Relaxed crystal structures

Ni2Pd3 (C2/c), relaxed in r2SCAN:
{"group": "C2/c", "cell": {"a": 4.634, "b": 13.244, "c": 4.672, "beta": 110.18}, "sites": [["Ni", "4e", 0, 0.0521, 0.25], ["Ni", "4e", 0, 0.6493, 0.25], ["Pd", "4e", 0, 0.2456, 0.25], ["Pd", "4e", 0, 0.454, 0.25], ["Pd", "4e", 0, 0.8562, 0.25]]}

NaPd6PuO8 (Pm-3), relaxed in r2SCAN:
{"group": "Pm-3", "cell": {"a": 5.792}, "sites": [["Na", "1a", 0, 0, 0], ["Pd", "6f", 0.2493, 0, 0.5], ["Pu", "1b", 0.5, 0.5, 0.5], ["O", "8i", 0.259, 0.259, 0.259]]}

MnPd4Au3 (I4/mmm), relaxed in r2SCAN:
{"group": "I4/mmm", "cell": {"a": 4.048, "c": 15.467}, "sites": [["Mn", "2a", 0, 0, 0], ["Pd", "8g", 0, 0.5, 0.1213], ["Au", "2b", 0, 0, 0.5], ["Au", "4e", 0, 0, 0.2511]]}

HfMn3Pd12 (P4/mmm), relaxed in r2SCAN:
{"group": "P4/mmm", "cell": {"a": 3.933, "c": 15.633}, "sites": [["Hf", "1a", 0, 0, 0], ["Mn", "1b", 0, 0, 0.5], ["Mn", "2g", 0, 0, 0.254], ["Pd", "1c", 0.5, 0.5, 0], ["Pd", "1d", 0.5, 0.5, 0.5], ["Pd", "2h", 0.5, 0.5, 0.252], ["Pd", "4i", 0, 0.5, 0.1271], ["Pd", "4i", 0, 0.5, 0.3767]]}

HfMn3Pd12 (Im-3m), relaxed in r2SCAN:
{"group": "Im-3m", "cell": {"a": 7.849}, "sites": [["Hf", "2a", 0, 0, 0], ["Mn", "6b", 0, 0.5, 0.5], ["Pd", "24h", 0, 0.2505, 0.2505]]}
